Relaxed surfaces of Bi2Pb2Ti4O13 (Imm2)

Miller indices refer to the conventional cell with roughly a = 7.3 Å, b = 7.3 Å, c = 10.4 Å. A slab's termination, or an adsorbate's site, needn't be the most stable one. Unless it was free, the lattice is the bulk crystal's, which may come from another functional.

A (101) slab (4 Bi, 26 O, 4 Pb and 8 Ti atoms), relaxed in r2SCAN with the first 18 atoms held:
42
Lattice="7.214 0 0 3.607 6.3391 0 0 0 25.2607" pbc="T T F"
O 1.547 0.929 10.976
O 5.667 0.929 10.976
O 3.607 4.847 11.096
Bi 3.607 1.847 11.292
Ti 7.214 2.139 11.34
Ti 5.389 5.23 11.367
Ti 9.039 5.23 11.367
O 5.853 3.471 11.809
O 8.575 3.471 11.809
O 7.214 6.021 11.929
O 7.214 1.661 13.332
O 5.154 5.535 13.421
O 9.274 5.535 13.421
Pb 1.843 2.945 14.242
Pb 5.371 2.945 14.242
Bi 7.214 6.137 14.182
Ti 3.607 6.278 14.442
O 7.214 4.122 15.077
O 5.561 3.426 7.524
O 8.867 3.426 7.524
O 7.214 5.942 7.531
Pb 1.793 0.737 8.296
Pb 5.421 0.737 8.296
Bi 3.607 4.037 8.335
Ti 7.214 4.127 8.312
O 3.607 2.019 9.183
O 7.214 2.679 9.59
O 5.839 5.072 9.608
O 8.589 5.072 9.608
O 3.607 4.712 15.542
O 1.406 0.81 15.565
O 5.808 0.81 15.565
Ti 1.767 0.978 17.33
Ti 5.447 0.978 17.33
O 2.136 3.031 17.296
O 5.078 3.031 17.296
Ti 3.607 4.368 17.295
O 3.607 0.731 17.441
Bi 7.214 3.867 17.531
O 7.214 1.741 17.927
O 4.943 5.619 17.897
O 9.485 5.619 17.897

A (100) slab (6 Bi, 39 O, 6 Pb and 12 Ti atoms), relaxed in r2SCAN with the first 25 atoms held:
63
Lattice="7.214 0 0 0 10.342 0 0 0 26.3699" pbc="T T F"
Bi 0 1.038 11.29
Ti 0 6.474 11.283
Ti 3.607 1.303 11.42
Bi 3.607 6.209 11.413
O 1.547 5.277 11.687
O 5.667 5.277 11.687
O 2.246 2.661 11.808
O 4.968 2.661 11.808
O 3.607 0.661 13.185
O 0 3.371 13.185
Ti 1.782 3.84 13.185
Ti 5.432 3.84 13.185
O 3.607 4.81 13.185
O 0 7.237 13.185
Pb 1.843 8.81 13.185
Pb 5.371 8.81 13.185
O 0 10.253 13.185
O 2.246 2.661 14.562
O 4.968 2.661 14.562
O 1.547 5.277 14.683
O 5.667 5.277 14.683
Ti 3.607 1.303 14.95
Bi 3.607 6.209 14.956
Bi 0 1.038 15.08
Ti 0 6.474 15.087
O 1.596 5.585 7.374
O 5.618 5.585 7.374
Bi 3.607 6.672 7.705
Ti 0 6.456 7.861
O 1.3 8.033 8.125
O 5.914 8.033 8.125
O 3.607 8.616 9.328
Pb 1.835 3.639 9.531
Pb 5.379 3.639 9.531
O 3.607 5.286 9.49
O 3.607 2.297 9.552
O 0 5.843 9.56
Ti 1.721 8.973 9.576
Ti 5.493 8.973 9.576
O 0 9.982 9.597
O 1.397 7.807 10.928
O 5.817 7.807 10.928
O 2.105 0.135 10.957
O 5.109 0.135 10.957
O 2.105 0.135 15.413
O 5.109 0.135 15.413
O 1.397 7.807 15.442
O 5.817 7.807 15.442
O 3.607 2.297 16.818
Pb 1.835 3.639 16.839
Pb 5.379 3.639 16.839
O 0 5.843 16.81
Ti 1.721 8.973 16.794
Ti 5.493 8.973 16.794
O 0 9.982 16.773
O 3.607 5.286 16.88
O 3.607 8.616 17.042
O 1.3 8.033 18.245
O 5.914 8.033 18.245
Ti 0 6.456 18.509
Bi 3.607 6.672 18.664
O 1.596 5.585 18.996
O 5.618 5.585 18.996

A (301) slab (10 Bi, 65 O, 10 Pb and 20 Ti atoms), relaxed in r2SCAN with the first 48 atoms held:
105
Lattice="7.214 0 0 3.607 15.9405 0 0 0 28.4359" pbc="T T F"
O 1.547 3.793 11.57
O 5.667 3.793 11.57
O 3.607 14.167 11.794
O 7.214 14.897 11.967
O 2.06 8.98 12.108
O 5.154 8.98 12.108
O 7.214 1.594 12.59
Bi 7.214 9.824 12.588
Ti 1.782 2.05 12.698
Ti 5.432 2.05 12.698
Ti 3.607 10.052 12.776
O 3.607 2.994 12.921
O 7.214 5.356 13.479
O 4.968 11.284 13.465
O 9.46 11.284 13.465
O 2.246 0.586 13.767
O 4.968 0.586 13.767
Pb 1.843 6.887 13.841
Pb 5.371 6.887 13.841
Ti 7.214 15.115 13.832
O 5.667 13.858 13.949
O 8.761 13.858 13.949
Bi 3.607 14.827 13.898
O 7.214 8.291 14.173
O 3.607 9.021 14.346
O 1.547 3.104 14.487
O 5.667 3.104 14.487
Bi 3.607 3.948 14.967
O 7.214 11.659 14.969
Ti 5.432 12.115 15.077
Ti 8.996 12.115 15.077
Ti 7.214 4.176 15.154
O 3.607 13.059 15.3
O 1.361 5.408 15.844
O 5.853 5.408 15.844
O 7.214 15.421 15.858
O 4.968 10.651 16.146
O 9.46 10.651 16.146
Pb 1.764 1.011 16.22
Pb 5.45 1.011 16.22
Ti 3.607 9.24 16.211
O 2.06 7.982 16.328
O 5.154 7.982 16.328
Bi 7.214 8.952 16.277
O 3.607 2.415 16.552
O 7.214 3.145 16.725
O 5.667 13.169 16.866
O 8.761 13.169 16.866
O 1.607 5.033 7.472
O 5.607 5.033 7.472
Bi 3.607 6.022 8.031
Ti 7.214 5.768 8.157
O 5.913 7.238 8.768
O 8.515 7.238 8.768
O 3.607 1.299 8.852
Pb 1.843 2.659 9.115
Pb 5.371 2.659 9.115
O 3.607 4.275 9.481
O 7.214 4.781 9.658
O 5.564 14.881 9.789
O 8.864 14.881 9.789
O 3.607 7.547 10.1
Bi 3.607 15.763 10.312
Ti 7.214 15.821 10.289
Ti 5.502 7.827 10.396
Ti 8.926 7.827 10.396
O 7.214 8.825 10.624
O 2.226 1.256 11.106
O 4.988 1.256 11.106
O 3.607 11.34 11.188
O 5.816 6.384 11.44
O 8.612 6.384 11.44
Pb 5.416 12.688 11.446
Pb 9.012 12.688 11.446
Bi 3.607 4.804 11.541
Ti 7.214 4.924 11.509
Bi 3.607 14.056 17.324
Ti 1.747 6.245 17.404
Ti 5.467 6.245 17.404
Ti 7.214 14.181 17.39
O 3.607 6.112 17.597
O 7.214 7.185 17.679
O 5.823 15.493 18.146
O 8.605 15.493 18.146
O 3.607 9.753 18.252
Ti 7.214 3.487 18.493
O 1.347 4.858 18.56
O 5.867 4.858 18.56
Pb 5.374 11.079 18.616
Pb 9.054 11.079 18.616
Bi 3.607 3.12 18.891
O 1.427 2.238 19.028
O 5.787 2.238 19.028
O 3.607 12.683 18.951
O 7.214 13.263 19.013
Ti 1.873 0.33 19.735
Ti 5.341 0.33 19.735
O 3.607 15.766 19.846
O 3.607 1.296 19.974
Ti 7.214 13.444 20.788
O 5.905 15.034 20.943
O 8.523 15.034 20.943
O 5.616 12.461 21.044
O 8.812 12.461 21.044
Bi 3.607 13.617 21.017
